Relaxed structures from a DFT study of the reaction P-O + H2 → P-H + H-O of one molecule with one P-O bond in phosphosilicate glass with one P to eight Si (modelled as Si32P4O74)

They can include metastable forms, forms that only their symmetry keeps from distorting, and reference structures, such as a clean host or a free molecule. Many lattices were held, and may come from another functional. Learned potentials proposed many of the starting structures, and made any amorphous part.

A cell of the film with the gas or its products, at a minimum along the reaction's path (2 H, 74 O, 4 P and 32 Si atoms), relaxed in r2SCAN+rVV10:
112
Lattice="11.4814 -0.0971 -0.2241 -0.0976 11.6864 0.1578 -0.2229 0.1594 11.5289" pbc="T T T"
O 9.079 8.343 -0.048
O 7.85 3.557 0.243
Si 3.56 8.189 0.154
Si 11.304 2.212 0.306
O 10.298 0.929 0.448
Si 9.246 4.369 0.395
O 8.376 10.866 0.802
O 2.208 0.156 0.974
P 5.933 7.098 1.031
O 4.365 7.121 1.116
O 6.54 8.424 1.104
O 3.136 9.438 1.05
O 1.576 4.859 1.15
O 0.406 8.273 1.296
O 5.55 1.034 1.489
O 10.646 10.432 1.552
P 9.562 11.548 1.586
O 9.545 4.756 1.918
O 0.454 2.701 1.996
Si 2.642 10.607 2.031
P 1.499 3.871 2.212
O 6.425 6.176 2.176
Si 0.069 9.355 2.434
O 2.818 3.057 2.471
O 9.28 0.403 2.722
O 5.298 3.949 2.795
Si 5.137 0.441 2.94
O 1.433 10.055 2.946
O 3.844 11.056 2.978
Si 6.247 5.107 3.399
O 10.77 8.555 3.395
Si 4.08 3.148 3.501
Si 9.271 4.827 3.503
O 1.087 4.46 3.605
O 7.705 4.565 3.783
H 5.433 8.743 3.796
O 6.254 11.379 3.828
O 4.583 1.667 3.855
O 9.672 6.28 4.064
O 10.173 3.696 4.22
H 5.129 8.453 4.414
Si 10.646 7.459 4.564
O 5.547 5.701 4.74
Si 0.262 3.713 4.807
O 3.605 3.984 4.796
O 0.809 2.193 4.903
O 3.129 6.657 5.072
O 8.062 9.865 5.1
O 0.581 6.95 5.229
Si 7.045 11.119 5.19
Si 4.097 5.409 5.428
O 7.804 0.816 5.512
O 10.036 8.229 5.832
O 1.959 9.01 5.827
O 10.369 0.903 5.916
Si 1.966 7.394 5.937
Si 0.474 1.267 6.202
O 0.512 4.42 6.24
O 1.184 11.573 6.222
Si 8.678 8.949 6.291
O 6.048 10.721 6.432
Si 8.937 1.359 6.503
O 3.642 10.892 6.599
O 8.777 2.949 6.703
O 7.645 7.775 6.725
Si 2.101 10.344 6.705
O 4.039 5.17 7.028
O 4.701 8.622 7.058
P 4.858 10.071 7.162
O 0.835 2.178 7.523
O 2.107 6.888 7.485
O 9.051 9.891 7.535
O 8.467 5.369 7.603
Si 0.585 3.784 7.75
O 8.84 0.697 7.991
Si 9.019 3.901 7.993
Si 7.748 6.771 7.984
Si 2.942 5.651 8.15
O 1.786 9.971 8.246
O 10.634 3.933 8.276
O 1.843 4.488 8.496
O 11.125 11.271 8.5
O 6.293 6.518 8.619
O 5.003 10.608 8.624
Si 9.524 11.029 8.56
O 8.673 7.531 9.068
O 8.159 3.306 9.243
Si 0.967 10.739 9.405
O 3.843 5.998 9.466
O 2.027 0.203 9.837
Si 5.426 5.837 9.785
O 5.786 4.273 9.896
O 9.226 10.628 10.069
Si 5.244 10.119 10.16
Si 6.97 3.275 10.35
O 10.936 7.248 10.334
O 6.809 9.809 10.294
Si 9.332 7.29 10.508
O 4.304 8.841 10.478
O 6.251 1.846 10.589
O 0.555 9.74 10.59
Si 2.13 1.163 11.128
O 3.592 1.878 11.115
O 0.847 2.163 11.079
O 8.852 5.863 11.052
O 2.028 7.634 11.091
Si 8.196 9.934 11.094
O 4.815 11.321 11.128
O 5.932 6.478 11.22
O 10.218 3.618 11.321
Si 0.557 8.269 11.264
Si 5.039 1.176 11.423

A cell of the film after the reaction (2 H, 74 O, 4 P and 32 Si atoms), relaxed in r2SCAN+rVV10:
112
Lattice="11.4814 -0.0971 -0.2241 -0.0976 11.6864 0.1578 -0.2229 0.1594 11.5289" pbc="T T T"
Si 5.221 1.149 -0.063
O 10.413 3.445 -0.119
O 8.974 8.324 -0.036
Si 3.617 8.163 0.249
O 7.825 3.655 0.293
Si 11.277 2.208 0.4
Si 9.253 4.401 0.468
O 10.246 0.948 0.552
O 2.231 0.086 0.942
O 8.339 10.875 0.875
H 6.733 6.238 1.092
O 4.515 7.085 1.116
O 1.429 4.915 1.223
O 0.364 8.27 1.322
O 3.233 9.356 1.251
O 5.557 1.122 1.52
O 6.499 8.63 1.502
O 10.628 10.426 1.553
P 5.994 7.263 1.662
P 9.539 11.532 1.662
O 9.515 4.777 2.002
O 0.457 2.697 2.079
Si 2.67 10.604 2.08
P 1.446 3.921 2.282
O 2.824 3.189 2.485
Si 0.071 9.374 2.453
O 9.282 0.332 2.826
Si 5.136 0.533 2.971
O 5.244 4.24 2.979
O 1.426 10.084 2.968
O 3.808 11.184 3.039
O 5.956 6.777 3.16
O 10.783 8.605 3.435
Si 4.064 3.276 3.546
Si 9.243 4.915 3.582
O 1.034 4.479 3.689
O 4.639 1.807 3.846
Si 6.154 5.292 3.828
O 7.664 4.769 3.857
O 6.227 11.425 3.861
O 9.683 6.364 4.117
O 10.115 3.774 4.326
Si 10.688 7.515 4.605
Si 0.209 3.747 4.903
O 3.478 3.955 4.883
O 0.734 2.218 4.973
O 8.09 9.899 5.107
O 0.62 6.966 5.224
Si 7.035 11.12 5.205
O 5.572 5.421 5.327
O 3.188 6.613 5.27
O 7.777 0.806 5.567
Si 3.998 5.269 5.689
O 10.12 8.314 5.88
O 1.987 9.007 5.89
O 10.346 0.894 6.013
Si 1.968 7.389 6.015
Si 0.452 1.273 6.268
Si 8.719 8.987 6.294
O 1.177 11.585 6.267
O 0.467 4.422 6.359
O 6.039 10.667 6.432
Si 8.899 1.345 6.568
O 7.7 7.78 6.646
O 8.691 2.928 6.743
O 3.642 10.898 6.657
Si 2.097 10.355 6.754
O 3.736 4.926 7.228
P 4.861 10.095 7.238
O 4.692 8.644 7.253
O 8.633 5.403 7.475
O 0.836 2.17 7.593
O 1.972 6.885 7.567
O 9.021 9.891 7.587
Si 7.737 6.699 7.841
Si 0.506 3.755 7.863
Si 8.961 3.912 7.997
O 8.804 0.697 8.062
O 6.23 6.212 8.154
Si 2.743 5.647 8.296
O 1.767 9.991 8.291
O 10.543 3.809 8.369
Si 9.487 11.026 8.623
O 11.09 11.252 8.601
O 1.631 4.537 8.733
O 5.05 10.717 8.668
O 8.475 7.442 9.093
O 8.005 3.49 9.24
O 3.781 6.13 9.441
Si 5.4 5.979 9.528
Si 0.979 10.772 9.46
O 2.03 0.282 9.818
O 5.695 4.495 10.091
O 9.131 10.619 10.119
Si 5.163 10.229 10.219
O 10.888 7.425 10.263
H 6.324 7.902 10.312
Si 6.879 3.455 10.411
O 6.696 9.769 10.444
Si 9.282 7.315 10.485
O 4.177 8.996 10.525
O 6.166 2.017 10.613
O 6.049 7.014 10.582
O 0.669 9.797 10.693
O 8.964 5.885 11.11
Si 2.108 1.182 11.156
O 3.529 1.969 11.188
O 0.795 2.138 11.155
O 2.041 7.626 11.222
Si 8.127 9.942 11.176
O 4.791 11.456 11.16
Si 0.569 8.297 11.3

A cell of the film with the gas or its products, at a minimum along the reaction's path (2 H, 74 O, 4 P and 32 Si atoms), relaxed in r2SCAN+rVV10:
112
Lattice="12.1253 0.0608 -0.2685 0.059 11.2453 0.1404 -0.2671 0.1407 11.6367" pbc="T T T"
O 10.96 3.297 -0.131
O 2.461 3.973 0.065
Si 10.983 7.202 0.081
O 3.057 10.443 0.171
Si 6.476 8.035 0.336
O 5.054 8.801 0.293
Si 9.11 9.666 0.281
O 7.162 2.044 0.535
O 5.415 0.103 0.683
O 7.641 9.104 0.668
Si 3.562 3.079 0.816
Si 4.424 10.13 0.951
O 0.91 0.185 1.304
O 6.351 6.854 1.418
H 0.092 4.415 1.486
H 0.576 4.979 1.558
O 9.739 10.279 1.621
O 2.839 1.914 1.662
O 11.042 7.058 1.697
O 4.372 4.026 1.84
Si 7.664 2.31 2.064
O 8.564 3.658 2.244
Si 1.6 1.175 2.387
O 4.169 9.885 2.514
O 8.584 1.124 2.628
O 1.716 6.595 2.669
O 0.498 2.212 2.932
O 6.314 2.581 2.957
Si 6.019 6.763 2.997
Si 9.248 10.883 3.04
Si 5.29 3.824 3.144
O 9.517 5.86 3.218
P 10.544 7.016 3.159
O 6.081 5.211 3.402
O 4.603 7.455 3.435
Si 9.281 4.275 3.548
O 2.214 0.374 3.625
O 10.053 8.263 3.706
O 7.998 10.113 3.691
O 10.743 3.666 3.82
O 7.194 7.554 3.762
P 1.183 6.02 3.885
Si 4.352 9.016 3.86
O 1.165 4.474 4.023
O 11.806 6.479 3.968
O 10.529 10.928 4.014
Si 0.158 3.178 4.161
O 4.342 3.579 4.434
Si 7.229 8.989 4.514
O 5.682 9.482 4.671
O 3.058 9.319 4.783
O 8.367 4.084 4.864
Si 2.263 10.708 5.084
O 1.968 6.51 5.161
Si 11.269 10.654 5.417
O 0.739 10.395 5.493
O 0.472 2.472 5.571
O 7.898 8.74 5.949
Si 4.548 3.919 5.999
O 2.971 0.285 6.103
O 10.885 0.745 6.135
O 6.076 4.358 6.26
Si 7.686 4.55 6.262
O 10.777 9.395 6.304
O 3.626 5.206 6.448
O 8.126 6.088 6.492
Si 11.76 2.014 6.589
P 2.188 5.811 6.576
O 4.053 2.641 6.822
O 1.119 4.905 6.963
Si 8.01 7.593 7.07
Si 3.831 1.083 7.193
O 10.756 3.135 7.164
O 5.27 0.402 7.406
O 8.204 3.598 7.468
O 2.372 7.074 7.463
O 6.654 7.637 7.926
Si 10.473 9.097 7.86
O 0.618 1.445 8.018
O 9.29 7.995 7.972
Si 9.551 3.164 8.236
O 7.707 11.23 8.408
O 3.088 1.028 8.633
O 11.744 8.481 8.641
O 10.167 10.485 8.624
Si 6.164 11.234 8.858
O 9.421 1.758 9.021
Si 2.802 7.209 9.049
O 4.355 7.5 9.047
Si 9 0.199 9.124
Si 1.741 1.77 9.115
O 1.963 3.357 9.21
Si 5.814 8.133 9.183
O 9.871 4.369 9.294
O 5.728 9.744 9.308
O 2.442 5.835 9.776
O 2.028 8.411 9.772
O 5.928 1.052 9.932
Si 0.501 8.643 10.237
Si 1.648 4.532 10.252
O 0.047 4.855 10.296
O 6.502 7.538 10.521
O 1.311 1.259 10.575
P 10.744 4.554 10.574
O 8.783 10.966 10.791
O 0.36 10.111 10.883
O 10.19 5.927 11.112
Si 5.595 1.52 11.442
O 4.35 2.569 11.401
O 0.051 7.581 11.384
O 9.715 8.549 11.352
Si 1.304 11.182 11.634

A cell of the film with the gas or its products, at a minimum along the reaction's path (2 H, 74 O, 4 P and 32 Si atoms), relaxed in r2SCAN+rVV10:
112
Lattice="12.1253 0.0608 -0.2685 0.059 11.2453 0.1404 -0.2671 0.1407 11.6367" pbc="T T T"
O 11.246 3.597 0.028
O 2.449 3.997 -0.002
Si 10.983 7.147 0.041
O 3.108 10.45 0.145
Si 6.452 7.969 0.307
O 5.044 8.756 0.312
Si 9.073 9.638 0.29
O 7.168 2.059 0.541
O 5.49 0.062 0.624
O 7.641 8.995 0.689
Si 3.473 3.059 0.808
Si 4.469 10.125 0.932
O 6.296 6.749 1.349
O 0.97 11.26 1.42
O 2.633 1.948 1.61
O 10.943 6.611 1.581
O 9.658 10.421 1.553
O 4.259 3.984 1.869
Si 7.633 2.325 2.086
O 8.516 3.68 2.3
Si 1.487 1.085 2.354
O 1.692 6.394 2.516
O 4.244 9.939 2.512
O 8.544 1.157 2.712
O 0.233 1.903 2.932
O 6.252 2.564 2.927
Si 5.969 6.72 2.936
H 1.389 4.589 3.019
P 10.5 6.906 3.047
Si 9.21 10.903 3.025
Si 5.211 3.785 3.148
O 10.039 8.26 3.284
O 5.976 5.188 3.41
O 9.5 5.812 3.443
O 4.58 7.479 3.364
O 2.244 0.368 3.576
Si 9.253 4.199 3.644
O 7.971 10.08 3.627
O 7.171 7.515 3.655
P 1.174 6.953 3.762
H 1.074 8.336 3.78
Si 4.401 9.037 3.84
O 10.696 3.554 3.868
O 1.241 4.129 3.866
O 11.815 6.544 3.881
O 10.489 10.841 4.004
Si 0.111 3.01 4.107
O 4.317 3.475 4.452
Si 7.259 8.922 4.45
O 5.722 9.418 4.7
O 3.094 9.337 4.75
O 8.302 3.986 4.936
O 2.004 6.64 5.049
Si 2.271 10.718 5.043
O 0.743 10.35 5.4
Si 11.272 10.576 5.383
O 0.441 2.354 5.554
O 8.022 8.617 5.825
Si 4.461 3.885 6
O 2.939 0.278 6.088
O 10.867 0.628 6.141
O 5.999 4.26 6.325
Si 7.609 4.456 6.329
O 3.557 5.223 6.328
O 10.861 9.274 6.262
P 2.125 5.85 6.424
O 7.991 6.01 6.542
Si 11.718 1.927 6.565
O 1.021 4.966 6.748
O 3.904 2.66 6.866
Si 8.024 7.545 7.026
O 10.682 3.041 7.1
Si 3.767 1.085 7.198
O 5.233 0.457 7.395
O 2.309 7.068 7.386
O 8.166 3.546 7.556
Si 10.509 8.973 7.814
O 6.705 7.832 7.884
O 9.354 7.845 7.888
O 0.543 1.391 8.039
Si 9.543 3.05 8.238
O 7.656 11.193 8.346
O 3.024 0.95 8.632
O 10.109 10.346 8.558
O 11.757 8.385 8.65
Si 6.127 11.278 8.845
Si 2.833 7.164 8.942
O 4.365 7.548 8.865
O 9.431 1.625 8.989
Si 1.688 1.72 9.11
Si 5.794 8.209 9.13
O 1.939 3.303 9.15
Si 9.019 11.325 9.199
O 9.964 4.159 9.347
O 5.653 9.81 9.343
O 2.601 5.742 9.632
O 2.05 8.29 9.77
O 5.939 1.127 9.903
O 0.119 4.949 10.126
Si 1.7 4.525 10.154
Si 0.533 8.571 10.229
P 10.865 4.627 10.519
O 6.445 7.544 10.457
O 1.288 1.246 10.592
O 8.698 10.838 10.711
O 10.199 6.026 10.796
O 0.431 10.076 10.782
Si 5.604 1.534 11.435
O 4.309 2.522 11.455
O 0.08 7.593 11.452
O 9.761 8.55 11.462
Si 1.334 11.13 11.598

A cell of the film after the reaction (2 H, 74 O, 4 P and 32 Si atoms), relaxed in r2SCAN+rVV10:
112
Lattice="12.1253 0.0608 -0.2685 0.059 11.2453 0.1404 -0.2671 0.1407 11.6367" pbc="T T T"
O 10.111 8.391 -0.113
O 11.389 3.609 0.06
Si 11.082 7.138 0.084
O 3.115 10.425 0.098
Si 6.464 7.933 0.306
O 5.063 8.734 0.3
Si 9.114 9.609 0.292
O 7.137 2.028 0.532
O 5.46 0.038 0.649
O 7.676 8.95 0.638
Si 3.451 3.058 0.804
Si 4.45 10.083 0.923
O 6.301 6.737 1.372
O 0.974 11.217 1.385
O 2.554 1.965 1.56
O 11.103 6.581 1.619
O 9.643 10.422 1.559
O 4.214 3.956 1.903
Si 7.585 2.297 2.078
Si 1.478 1.036 2.325
O 8.454 3.662 2.264
O 4.188 9.871 2.491
H 1.083 4.401 2.635
O 8.497 1.14 2.716
O 0.197 1.782 2.944
O 6.208 2.526 2.925
Si 5.955 6.688 2.954
P 10.544 6.875 3.049
O 1.408 7.781 2.981
Si 9.17 10.889 3.025
Si 5.184 3.754 3.169
O 10.047 8.224 3.249
O 5.964 5.15 3.411
O 9.516 5.771 3.353
O 4.552 7.424 3.371
O 2.312 0.37 3.528
O 1.081 4.159 3.571
Si 9.222 4.176 3.589
O 7.932 10.04 3.593
O 7.15 7.47 3.697
O 10.631 3.464 3.804
Si 4.34 8.983 3.827
Si 0.059 2.985 4.015
O 11.77 6.497 3.999
O 10.433 10.85 4.02
P 0.998 7.31 4.295
Si 7.216 8.904 4.444
O 4.319 3.454 4.496
O 5.674 9.386 4.669
O 3.069 9.328 4.782
O 8.31 3.977 4.909
O 2.057 6.365 4.992
Si 2.292 10.749 5.012
H 0.707 8.235 5.282
O 0.742 10.488 5.37
Si 11.272 10.669 5.372
O 0.464 2.476 5.502
O 7.989 8.646 5.827
Si 4.531 3.844 6.043
O 2.975 0.307 6.051
O 10.883 0.741 6.104
O 10.913 9.348 6.249
O 6.063 4.244 6.335
Si 7.668 4.458 6.317
O 3.636 5.173 6.417
Si 11.774 2.021 6.529
P 2.191 5.759 6.457
O 8.055 6.015 6.493
O 4.011 2.614 6.92
O 1.11 4.876 6.854
Si 8.057 7.544 6.999
O 10.76 3.116 7.143
Si 3.813 1.037 7.204
O 2.331 7.055 7.332
O 5.251 0.353 7.402
O 8.237 3.569 7.554
O 9.401 7.863 7.831
Si 10.549 8.996 7.787
O 6.763 7.762 7.908
O 0.626 1.443 7.963
Si 9.6 3.068 8.26
O 7.69 11.218 8.367
O 10.15 10.362 8.536
O 3.051 0.896 8.628
O 11.784 8.372 8.617
O 4.392 7.554 8.805
Si 2.861 7.171 8.891
Si 6.158 11.234 8.862
O 9.487 1.627 8.983
Si 1.734 1.707 9.09
Si 5.835 8.155 9.133
O 2.041 3.279 9.175
Si 9.065 11.33 9.202
O 9.979 4.137 9.424
O 5.747 9.754 9.372
O 2.629 5.754 9.593
O 2.081 8.304 9.709
O 5.909 1.083 9.911
Si 1.747 4.529 10.126
O 0.157 4.926 10.074
Si 0.567 8.556 10.192
P 10.936 4.621 10.543
O 6.423 7.456 10.469
O 1.276 1.22 10.551
O 0.433 10.057 10.74
O 8.768 10.806 10.705
O 10.275 6.014 10.846
Si 5.57 1.499 11.44
O 0.158 7.563 11.419
O 4.286 2.504 11.463
O 2.21 4.194 11.629
Si 1.337 11.103 11.562

A cell of the film with the gas or its products, at a minimum along the reaction's path (2 H, 74 O, 4 P and 32 Si atoms), relaxed in r2SCAN+rVV10:
112
Lattice="12.1253 0.0608 -0.2685 0.059 11.2453 0.1404 -0.2671 0.1407 11.6367" pbc="T T T"
O 11.186 3.609 0.018
O 2.413 4.045 0.012
Si 11.003 7.229 0.033
O 3.055 10.464 0.093
Si 6.437 8.011 0.258
O 5.027 8.796 0.274
Si 9.061 9.69 0.267
O 7.114 2.109 0.515
O 5.422 0.117 0.569
O 7.626 9.039 0.637
Si 3.487 3.132 0.781
Si 4.421 10.158 0.881
O 0.905 0.149 1.249
O 6.298 6.782 1.291
O 2.743 1.977 1.621
O 10.997 6.774 1.593
O 9.637 10.429 1.562
O 4.294 4.078 1.807
Si 7.586 2.381 2.054
Si 1.542 1.17 2.336
O 8.461 3.745 2.251
O 1.683 6.503 2.521
O 4.178 9.964 2.456
O 8.512 1.216 2.656
O 0.371 2.129 2.879
O 6.22 2.615 2.926
Si 5.968 6.767 2.877
Si 9.163 10.963 3.009
Si 5.205 3.865 3.112
P 10.548 6.984 3.065
O 9.481 5.897 3.333
O 4.558 7.487 3.284
O 6.012 5.242 3.378
O 10.118 8.318 3.429
O 2.197 0.405 3.582
Si 9.209 4.3 3.569
O 7.152 7.591 3.59
O 7.911 10.153 3.601
O 10.652 3.633 3.784
P 1.16 5.958 3.752
Si 4.318 9.031 3.766
O 1.063 4.416 3.864
O 11.822 6.507 3.891
O 10.421 10.955 4.011
Si 0.061 3.131 4.084
O 4.25 3.614 4.392
Si 7.184 8.988 4.405
O 5.634 9.444 4.632
O 3.002 9.301 4.667
O 8.314 4.085 4.894
O 2.002 6.402 5.018
Si 2.208 10.683 5.003
O 0.677 10.357 5.362
Si 11.222 10.627 5.368
O 0.404 2.456 5.505
O 7.934 8.694 5.788
Si 4.472 3.877 5.967
O 2.896 0.194 6.08
O 10.894 0.693 6.141
O 6.017 4.206 6.265
Si 7.606 4.518 6.288
O 10.76 9.35 6.252
O 3.628 5.209 6.444
Si 11.729 2.003 6.547
P 2.171 5.777 6.474
O 7.897 6.089 6.51
H 10.485 6.129 6.454
H 11.086 5.703 6.575
O 3.884 2.605 6.732
O 1.119 4.845 6.847
Si 7.927 7.628 6.991
Si 3.746 1.048 7.137
O 10.695 3.103 7.111
O 5.221 0.447 7.344
O 2.282 7.065 7.342
O 8.181 3.628 7.515
O 6.588 7.899 7.819
Si 10.42 9.052 7.803
O 9.23 7.959 7.887
O 0.604 1.507 7.987
Si 9.535 3.13 8.23
O 7.637 11.251 8.343
O 3.044 0.99 8.599
O 11.66 8.44 8.635
O 10.084 10.436 8.557
Si 6.102 11.322 8.819
Si 2.765 7.241 8.914
O 4.296 7.621 8.868
O 9.399 1.71 8.986
Si 8.934 0.163 9.063
Si 1.734 1.798 9.083
Si 5.734 8.268 9.104
O 2.02 3.374 9.165
O 9.918 4.247 9.345
O 5.625 9.867 9.345
O 2.516 5.856 9.669
O 1.974 8.419 9.653
O 5.907 1.189 9.858
O 0.088 4.943 10.118
Si 1.682 4.582 10.164
Si 0.474 8.666 10.18
O 6.419 7.587 10.405
P 10.833 4.665 10.528
O 1.295 1.312 10.55
O 8.688 10.926 10.719
O 10.21 6.074 10.842
O 0.362 10.163 10.762
Si 5.56 1.588 11.389
O 4.291 2.605 11.389
O 0.087 7.662 11.402
O 9.761 8.616 11.422
Si 1.3 11.202 11.565

A cell of the film with the gas or its products, at a minimum along the reaction's path (2 H, 74 O, 4 P and 32 Si atoms), relaxed in r2SCAN+rVV10:
112
Lattice="12.1253 0.0608 -0.2685 0.059 11.2453 0.1404 -0.2671 0.1407 11.6367" pbc="T T T"
O 11.045 3.946 0.074
Si 8.842 9.792 0.126
O 2.877 10.516 0.117
O 2.448 4.027 0.245
O 4.843 8.79 0.305
Si 6.281 8.051 0.409
O 6.988 1.946 0.648
O 7.416 9.199 0.624
O 5.231 0.066 0.74
Si 3.536 3.022 0.882
Si 4.199 10.129 0.939
O 9.883 7.058 1.239
O 0.768 0.264 1.347
O 9.645 10.218 1.466
O 6.225 6.94 1.565
O 2.809 1.837 1.694
O 4.533 3.787 1.862
Si 7.528 2.149 2.173
H 11.366 5.577 2.158
O 8.448 3.48 2.321
Si 1.505 1.236 2.426
O 3.85 9.848 2.479
P 10.456 6.528 2.592
O 8.434 0.906 2.675
O 0.543 2.444 2.89
Si 9.273 10.737 2.964
Si 5.888 6.718 3.132
O 1.287 7.056 3.055
O 6.285 2.451 3.179
Si 5.241 3.707 3.293
O 2.982 5.218 3.317
O 9.303 5.744 3.268
H 0.407 7.447 3.382
O 11.016 7.604 3.435
O 5.947 5.157 3.502
Si 9.117 4.144 3.625
O 4.523 7.517 3.558
O 1.997 0.402 3.698
O 8.275 9.726 3.7
Si 4.304 9.107 3.834
O 10.572 3.509 3.851
P 1.797 5.848 3.861
O 10.608 10.786 3.882
O 7.076 7.43 3.959
Si 0.044 3.308 4.144
O 0.611 4.84 4.078
O 5.736 9.678 4.359
Si 7.172 8.937 4.526
O 4.374 3.377 4.621
O 3.154 9.449 4.909
O 8.242 3.998 4.97
Si 2.185 10.727 5.146
O 1.964 6.479 5.319
Si 11.269 10.562 5.35
O 0.483 2.57 5.509
O 0.72 10.166 5.51
O 11.008 0.705 6.005
O 7.573 8.797 6.077
O 2.739 0.397 6.186
Si 4.525 3.834 6.158
O 10.612 9.399 6.269
O 6.031 4.334 6.433
Si 7.624 4.58 6.356
O 8.036 6.14 6.416
Si 11.725 2.065 6.475
O 3.584 5.116 6.586
P 2.153 5.743 6.708
O 10.539 3.083 6.862
O 4.077 2.576 7.043
O 1.079 4.833 7.072
Si 7.841 7.581 7.109
Si 3.656 1.045 7.333
O 4.979 0.155 7.549
O 2.303 6.989 7.629
O 8.221 3.819 7.663
Si 10.3 9.144 7.84
O 9.144 8.019 7.953
O 0.463 1.704 8.058
O 6.547 7.427 8.053
O 7.499 0.335 8.162
Si 9.618 3.208 8.172
O 9.926 10.541 8.551
O 2.859 1.044 8.74
O 11.562 8.576 8.68
Si 6.097 11.235 8.888
O 9.46 1.835 8.997
Si 8.848 0.346 9.056
O 4.199 7.912 9.071
Si 1.577 1.909 9.193
O 10.39 4.223 9.166
Si 2.755 7.263 9.184
Si 5.773 8.121 9.265
O 1.929 3.465 9.361
O 6.088 9.7 9.382
O 5.773 0.996 9.984
O 2.753 5.856 9.96
O 1.777 8.277 9.95
Si 0.275 8.717 10.312
Si 1.768 4.664 10.409
O 0.232 5.248 10.402
P 10.888 4.856 10.478
O 10.041 6.187 10.47
O 1.076 1.4 10.635
O 6.272 7.433 10.643
O 8.526 11.181 10.73
O 0.209 10.237 10.844
O 9.316 8.755 10.906
O 11.775 7.9 11.28
O 4.205 2.514 11.357
Si 10.21 7.516 11.385
Si 5.44 1.466 11.486
Si 1.127 11.29 11.648
